Relaxed surfaces of Cd4CaMg3Ge8N16 (P1)

Miller indices refer to the conventional cell with roughly a = 6.7 Å, b = 5.5 Å, c = 10.6 Å, alpha = 90.0°, beta = 90.0°, gamma = 90.0°. A slab's termination, or an adsorbate's site, needn't be the most stable one. Unless it was free, the lattice is the bulk crystal's, which may come from another functional.

A (010) slab (2 Ca, 8 Cd, 16 Ge, 6 Mg and 32 N atoms), relaxed in r2SCAN+rVV10 with the first 32 atoms held:
64
Lattice="6.7736 0 0 -0.0262 10.5581 0 0 0 24.5342" pbc="T T F"
N 1.071 3.261 10.331
N 1.044 8.514 10.276
Mg 0.836 0.031 10.467
Mg 0.821 5.326 10.452
Ge 4.219 5.253 10.527
Ge 4.24 0.039 10.564
N 4.019 3.416 10.575
N 4.015 8.773 10.729
N 2.659 0.808 11.136
N 2.663 6.085 11.116
Ge 2.524 2.645 11.304
Ge 2.482 7.936 11.282
Cd 5.954 2.682 11.353
Cd 5.952 7.941 11.353
N 5.8 0.464 11.505
N 5.767 5.692 11.501
N 2.236 8.388 13.029
N 2.401 3.051 13.119
Cd 2.529 0.048 13.247
Cd 2.503 5.289 13.23
Ge 5.946 0.04 13.315
Ge 5.91 5.235 13.31
N 6.121 8.779 13.402
N 6.076 3.4 13.475
N 0.64 0.818 14.095
Ge 0.862 2.649 14.105
N 0.596 6.077 14.058
Ge 0.802 7.928 14.056
Ca 4.167 7.983 14.11
Mg 4.226 2.672 14.159
N 4.443 0.552 14.294
N 4.418 5.707 14.272
N 2.296 8.458 7.335
Cd 2.515 0.051 7.537
N 2.471 2.92 7.574
Cd 2.504 5.081 7.634
N 6.103 8.799 7.851
N 6.096 3.394 7.976
Ge 6.002 5.14 8.101
Ge 5.969 10.51 8.12
N 0.688 6.127 8.442
Ge 0.922 8.043 8.385
Ge 0.959 2.676 8.52
Ca 4.121 7.994 8.469
N 0.689 0.84 8.563
Mg 4.22 2.67 8.568
N 4.421 0.585 8.746
N 4.409 5.725 8.705
N 1.071 3.288 15.879
N 1.035 8.534 15.867
Mg 0.814 0.047 16.086
Mg 0.808 5.343 16.056
Ge 4.329 5.316 16.123
Ge 4.346 0.095 16.19
N 4.09 3.452 16.151
N 4.059 8.797 16.36
Ge 2.599 2.558 16.51
N 2.672 0.814 16.641
N 2.676 6.098 16.573
Ge 2.568 7.853 16.565
Cd 5.97 2.598 16.986
N 5.84 5.663 17.03
Cd 5.929 7.819 17.01
N 5.868 0.451 17.064

A (010) slab (2 Ca, 8 Cd, 16 Ge, 6 Mg and 32 N atoms), relaxed in r2SCAN+rVV10 with the first 32 atoms held:
64
Lattice="6.7736 0 0 -0.0262 10.5581 0 0 0 24.5571" pbc="T T F"
N 2.236 8.388 10.263
N 2.401 3.051 10.353
Cd 2.529 0.048 10.481
Ge 5.946 0.04 10.548
Ge 5.91 5.235 10.544
Cd 2.503 5.289 10.464
N 6.121 8.779 10.636
N 6.076 3.4 10.708
N 0.64 0.818 11.329
Ge 0.862 2.649 11.339
N 0.596 6.077 11.292
Ge 0.802 7.928 11.29
Ca 4.167 7.983 11.344
Mg 4.226 2.672 11.393
N 4.443 0.552 11.528
N 4.418 5.707 11.505
N 1.049 8.505 13.029
N 1.076 3.252 13.084
Mg 0.841 0.022 13.22
Mg 0.826 5.318 13.205
Ge 4.245 0.031 13.317
N 4.024 3.407 13.328
Ge 4.224 5.244 13.28
N 4.02 8.764 13.482
N 2.664 0.8 13.889
N 2.668 6.077 13.869
Ge 2.487 7.927 14.035
Ge 2.529 2.637 14.057
Cd 5.959 2.673 14.106
Cd 5.957 7.932 14.106
N 5.805 0.455 14.258
N 5.772 5.683 14.254
N 0.988 8.568 7.395
N 1.019 3.315 7.513
Mg 0.805 5.27 7.695
Mg 0.795 10.527 7.685
N 4.019 3.483 7.911
N 3.996 8.759 7.945
Ge 4.116 5.22 8.096
Ge 4.107 10.496 8.113
N 2.604 0.862 8.268
N 2.591 6.148 8.27
Ge 2.415 2.737 8.445
Cd 5.983 2.711 8.447
Ge 2.358 8.026 8.396
Cd 5.982 7.995 8.426
N 5.776 0.486 8.695
N 5.754 5.758 8.707
N 2.392 3.094 15.909
N 2.304 8.378 15.858
Cd 2.567 0.035 16.082
Ge 5.838 0.066 16.146
Cd 2.62 5.36 16.131
Ge 5.784 5.347 16.17
N 5.989 3.46 16.325
N 6.026 8.768 16.286
Ge 0.751 2.557 16.508
Ge 0.719 7.799 16.474
N 0.641 0.824 16.749
N 0.629 6.066 16.722
Mg 4.214 2.528 16.875
N 4.394 0.536 17.104
N 4.408 5.903 17.142
Ca 4.122 8.107 17.383

A (100) slab (2 Ca, 8 Cd, 16 Ge, 6 Mg and 32 N atoms), relaxed in r2SCAN+rVV10 with the first 28 atoms held:
64
Lattice="5.5193 0 0 0.0168 10.5581 0 0 0 27.2273" pbc="T T F"
Ge 4.505 2.63 11.004
Cd 0.938 5.274 11.017
Ge 4.535 7.921 11.033
Cd 0.963 10.515 11.03
N 4.342 4.481 11.181
N 4.37 9.758 11.163
N 3.952 1.798 12.539
N 3.806 7.155 12.53
Ca 1.815 2.583 12.687
Ge 3.755 5.319 12.735
Mg 1.873 7.894 12.732
Ge 3.801 10.532 12.743
N 1.98 4.859 12.932
N 2.011 10.014 12.944
N 4.73 4.882 14.284
N 4.742 10.11 14.304
Ge 1.021 5.337 14.424
Ge 1.033 10.531 14.447
Cd 4.579 2.633 14.474
Cd 4.587 7.892 14.463
N 1.108 1.792 14.643
N 1.188 7.171 14.585
N 1.769 4.497 15.884
N 1.815 9.755 15.915
Ge 1.764 2.647 16.095
Mg 3.684 5.253 16.111
Ge 1.822 7.926 16.142
Mg 3.707 10.549 16.112
N 4.639 4.834 7.523
N 4.665 10.157 7.531
Cd 4.607 2.654 7.599
Cd 4.61 7.992 7.639
N 1.17 1.815 7.693
N 1.123 7.104 7.836
Ge 0.769 0.082 7.91
Ge 0.736 5.363 7.931
N 1.81 4.456 9.077
N 1.84 9.731 9.081
Ge 1.781 2.608 9.235
Mg 3.663 5.248 9.291
Ge 1.82 7.891 9.34
Mg 3.686 10.551 9.303
N 3.512 2.046 9.54
N 3.568 7.31 9.557
N 0.742 2.172 10.702
N 0.841 7.528 10.915
N 3.518 2.054 16.362
N 3.572 7.316 16.359
N 0.79 2.268 17.65
N 0.853 7.517 17.711
Cd 0.938 0.031 17.821
Ge 4.499 2.652 17.837
Ge 4.553 7.893 17.837
N 4.37 4.512 17.933
Cd 0.948 5.217 17.917
N 4.419 9.759 17.904
Ge 3.513 0.118 19.205
Ge 3.423 5.392 19.24
N 3.774 7.16 19.334
N 3.914 1.857 19.4
Mg 1.936 8.074 19.448
N 1.972 10.101 19.804
Ca 1.62 2.452 19.893
N 1.94 4.73 19.883

A (2-10) slab (4 Ca, 16 Cd, 32 Ge, 12 Mg and 64 N atoms), relaxed in r2SCAN+rVV10 with the first 64 atoms held:
128
Lattice="10.5581 0 0 0.0344 12.9563 0 0 0 25.2026" pbc="T T F"
N 0.844 11.399 10.421
N 6.121 11.407 10.395
Ge 2.663 1.556 10.617
Ge 7.942 1.623 10.631
Cd 2.701 4.782 10.608
Cd 7.96 4.775 10.599
N 0.583 7.775 10.555
N 5.739 7.8 10.554
Ge 2.682 11.324 10.62
Ge 7.972 11.358 10.633
Mg 2.704 8 10.665
Ca 8.015 8.066 10.678
N 0.834 1.683 10.805
N 6.092 1.731 10.812
N 0.483 4.735 10.824
N 5.711 4.749 10.839
N 8.519 0.011 11.331
N 3.301 12.913 11.347
N 8.798 2.94 11.527
N 3.419 2.909 11.614
Ge 0.059 3.118 11.648
Ge 5.276 6.391 11.649
Cd 0.084 9.669 11.639
Cd 5.325 9.691 11.64
Mg 0.071 12.924 11.626
Mg 5.367 12.938 11.62
Ge 5.254 3.134 11.665
Ge 0.063 6.355 11.662
N 3.087 9.842 11.674
N 3.439 6.457 11.849
N 8.425 9.998 11.757
N 8.796 6.32 11.922
N 0.835 6.694 13.307
N 6.112 6.702 13.281
N 0.574 3.07 13.441
N 5.73 3.095 13.439
Cd 2.692 0.077 13.494
Cd 7.951 0.07 13.485
Ge 2.673 6.619 13.505
Ge 7.963 6.653 13.518
Ge 2.689 9.808 13.503
Ge 7.968 9.874 13.517
Mg 2.695 3.295 13.55
Ca 8.006 3.361 13.563
N 0.474 0.03 13.709
N 5.702 0.045 13.724
N 0.859 9.935 13.691
N 6.118 9.983 13.698
N 3.292 8.208 14.233
N 8.545 8.262 14.216
N 8.823 11.192 14.412
Ge 0.054 1.65 14.547
Ge 5.267 1.686 14.534
Cd 0.075 4.964 14.524
Cd 5.316 4.986 14.526
Mg 0.063 8.22 14.511
Mg 5.358 8.233 14.505
N 3.444 11.161 14.5
Ge 0.085 11.369 14.533
N 3.079 5.137 14.56
N 8.416 5.293 14.642
Ge 5.279 11.385 14.551
N 3.431 1.752 14.734
N 8.788 1.615 14.807
Ca 8.267 12.764 7.39
N 0.762 3.171 7.547
N 6.025 3.185 7.528
N 6.04 12.391 7.525
N 0.502 12.475 7.586
Cd 2.704 9.583 7.812
Cd 7.788 9.579 7.812
N 0.814 6.41 7.883
N 6.085 6.434 7.928
Mg 2.482 12.774 7.91
Ge 2.411 3.099 8.008
Ge 7.667 3.144 8.023
Ge 7.829 6.307 7.99
N 0.563 9.483 7.981
N 5.653 9.474 7.971
Ge 2.541 6.265 8.056
N 3.319 4.668 8.358
N 8.581 4.711 8.352
Cd 5.383 1.274 8.459
N 8.808 7.706 8.457
Cd 0.039 1.385 8.644
Mg 0.032 4.682 8.626
Mg 5.32 4.682 8.639
N 3.447 7.655 8.7
Ge 0.102 7.898 8.696
Ge 0.084 11.125 8.72
Ge 5.37 11.205 8.674
N 3.13 1.609 8.775
N 8.401 1.698 8.802
Ge 5.302 7.885 8.75
N 3.484 11.282 8.923
N 8.792 11.092 8.985
N 6.148 1.854 16.22
N 0.844 2.073 16.15
Ge 2.664 1.906 16.42
N 0.605 11.28 16.352
N 5.812 11.327 16.373
Ge 8.071 1.862 16.531
Ge 2.723 5.008 16.456
Ge 7.997 5.125 16.468
Cd 2.678 8.338 16.467
Cd 7.981 8.408 16.539
Mg 2.646 11.535 16.533
N 0.515 8.225 16.553
N 5.779 8.293 16.606
N 0.86 5.171 16.733
N 6.134 5.242 16.676
Ca 8.098 11.723 16.715
N 3.354 3.465 17.144
N 8.503 3.552 17.132
Ge 10.468 6.631 17.14
Ge 5.164 6.669 17.116
Ge 4.987 9.904 17.13
Mg 5.359 3.428 17.237
Ge 10.392 9.848 17.169
Mg 10.477 3.425 17.301
N 3.447 6.458 17.327
Cd 4.983 0.254 17.355
N 2.827 0.398 17.416
N 8.746 6.509 17.409
Cd 0.245 0.319 17.549
N 8.664 0.667 17.732
N 3.365 10.005 17.697
N 8.836 9.903 17.897

A (100) slab (3 Ca, 12 Cd, 24 Ge, 9 Mg and 48 N atoms), relaxed in r2SCAN+rVV10 with the first 45 atoms held:
96
Lattice="5.5193 0 0 0.0168 10.5581 0 0 0 34.0009" pbc="T T F"
Ca 1.815 2.583 12.687
Ge 3.755 5.319 12.735
Mg 1.873 7.894 12.732
Ge 3.801 10.532 12.743
N 1.98 4.859 12.932
N 2.011 10.014 12.944
N 4.73 4.882 14.284
N 4.742 10.11 14.304
Ge 1.021 5.337 14.424
Ge 1.033 10.531 14.447
Cd 4.579 2.633 14.474
Cd 4.587 7.892 14.463
N 1.108 1.792 14.643
N 1.188 7.171 14.585
N 1.769 4.497 15.884
N 1.815 9.755 15.915
Ge 1.764 2.647 16.095
Mg 3.684 5.253 16.111
Ge 1.822 7.926 16.142
Mg 3.707 10.549 16.112
N 3.503 2.067 16.342
N 3.566 7.319 16.356
N 0.738 2.192 17.531
N 0.836 7.529 17.683
Ge 4.511 2.647 17.778
Cd 0.944 5.291 17.79
Ge 4.541 7.937 17.807
Cd 0.969 10.532 17.803
N 4.377 9.775 17.937
N 4.348 4.498 17.955
N 3.958 1.815 19.313
N 3.812 7.172 19.304
Ca 1.821 2.599 19.461
Ge 3.761 5.336 19.509
Mg 1.879 7.91 19.506
Ge 3.807 10.549 19.516
N 1.986 4.876 19.705
N 2.017 10.031 19.717
N 4.736 4.899 21.057
N 4.749 10.127 21.077
Cd 4.585 2.65 21.248
Ge 1.027 5.353 21.197
Cd 4.593 7.909 21.237
Ge 1.04 10.548 21.22
N 1.195 7.188 21.358
N 4.633 4.843 7.502
N 4.656 10.16 7.508
Cd 4.606 2.663 7.554
Cd 4.601 7.996 7.611
N 1.162 1.817 7.668
N 1.114 7.111 7.821
Ge 0.759 0.086 7.893
Ge 0.729 5.37 7.917
N 1.802 4.462 9.062
N 1.827 9.738 9.07
Ge 1.778 2.612 9.207
Mg 3.655 5.256 9.272
Ge 1.809 7.897 9.326
Mg 3.676 10.553 9.279
N 3.512 2.051 9.492
N 3.559 7.317 9.532
N 0.75 2.175 10.68
Ge 4.505 2.632 10.946
N 0.835 7.531 10.904
Cd 0.938 5.268 11.02
Ge 4.526 7.927 11.003
Cd 0.961 10.511 11.032
N 4.351 9.768 11.143
N 4.332 4.489 11.159
N 3.971 1.803 12.511
N 3.804 7.158 12.514
N 1.129 1.816 21.483
N 1.759 4.528 22.689
N 1.811 9.768 22.701
Mg 3.689 0.015 22.842
Mg 3.689 5.261 22.86
Ge 1.821 7.93 22.933
Ge 1.774 2.679 22.967
N 3.575 7.326 23.13
N 3.536 2.083 23.163
N 0.799 2.29 24.496
N 0.849 7.539 24.498
Cd 0.933 0.044 24.603
Ge 4.506 2.675 24.646
Ge 4.547 7.918 24.609
N 4.366 4.535 24.712
Cd 0.941 5.248 24.722
N 4.408 9.786 24.659
Ge 3.509 0.136 25.972
Ge 3.422 5.418 26.018
N 3.771 7.187 26.107
N 3.911 1.871 26.199
Mg 1.933 8.095 26.235
N 1.974 10.119 26.587
Ca 1.634 2.469 26.72
N 1.948 4.753 26.68

A (010) slab (3 Ca, 12 Cd, 24 Ge, 9 Mg and 48 N atoms), relaxed in r2SCAN+rVV10 with the first 42 atoms held:
96
Lattice="6.7736 0 0 -0.0262 10.5581 0 0 0 30.0535" pbc="T T F"
Ge 2.524 2.645 11.304
Ge 2.482 7.936 11.282
Cd 5.954 2.682 11.353
Cd 5.952 7.941 11.353
N 5.8 0.464 11.505
N 5.767 5.692 11.501
N 2.236 8.388 13.029
N 2.401 3.051 13.119
Cd 2.529 0.048 13.247
Cd 2.503 5.289 13.23
Ge 5.946 0.04 13.315
Ge 5.91 5.235 13.31
N 6.121 8.779 13.402
N 6.076 3.4 13.475
N 0.64 0.818 14.095
Ge 0.862 2.649 14.105
N 0.596 6.077 14.058
Ge 0.802 7.928 14.056
Ca 4.167 7.983 14.11
Mg 4.226 2.672 14.159
N 4.443 0.552 14.294
N 4.418 5.707 14.272
N 1.049 8.505 15.796
N 1.076 3.252 15.851
Mg 0.841 0.022 15.987
Ge 4.224 5.244 16.046
Mg 0.826 5.318 15.972
Ge 4.245 0.031 16.083
N 4.024 3.407 16.094
N 4.02 8.764 16.249
N 2.668 6.077 16.635
N 2.664 0.8 16.656
Ge 2.529 2.637 16.824
Ge 2.487 7.927 16.801
Cd 5.959 2.673 16.872
Cd 5.957 7.932 16.873
N 5.805 0.455 17.024
N 5.772 5.683 17.02
N 2.241 8.379 18.549
N 2.406 3.042 18.638
Cd 2.508 5.28 18.749
Cd 2.534 0.039 18.767
N 2.291 8.479 7.304
Cd 2.507 0.073 7.532
N 2.464 2.855 7.594
Cd 2.511 5.018 7.647
N 6.1 8.786 7.828
N 6.097 3.367 7.984
Ge 6.007 5.113 8.125
Ge 5.975 10.485 8.168
Ge 0.921 8.025 8.339
N 0.702 6.103 8.424
Ca 4.114 7.975 8.422
N 0.689 0.811 8.635
Ge 0.948 2.645 8.551
Mg 4.228 2.636 8.573
N 4.41 5.707 8.715
N 4.42 0.561 8.769
N 1.034 8.458 10.232
N 1.066 3.279 10.346
Ge 4.208 5.238 10.544
Mg 0.863 5.359 10.478
Mg 0.857 10.531 10.532
Ge 4.221 0.011 10.581
N 4.025 3.405 10.561
N 4.013 8.746 10.676
N 2.663 0.804 11.147
N 2.677 6.082 11.123
Ge 5.942 0.041 18.864
Ge 5.897 5.26 18.853
N 6.145 8.775 18.938
N 6.073 3.41 18.995
N 0.649 0.807 19.643
Ge 0.842 2.633 19.602
Mg 4.268 2.639 19.641
N 0.609 6.067 19.602
Ge 0.808 7.908 19.595
Ca 4.192 8.037 19.659
N 4.421 0.501 19.846
N 4.396 5.731 19.793
N 1.071 3.27 21.38
N 1.043 8.519 21.408
Mg 0.816 0.037 21.637
N 4.09 3.432 21.629
Mg 0.816 5.316 21.584
Ge 4.319 5.296 21.635
Ge 4.343 0.083 21.759
N 4.067 8.781 21.935
Ge 2.6 2.542 21.999
N 2.675 6.074 22.122
Ge 2.574 7.829 22.108
N 2.67 0.804 22.195
Cd 5.971 2.612 22.509
N 5.837 5.617 22.546
Cd 5.936 7.772 22.547
N 5.871 0.463 22.605
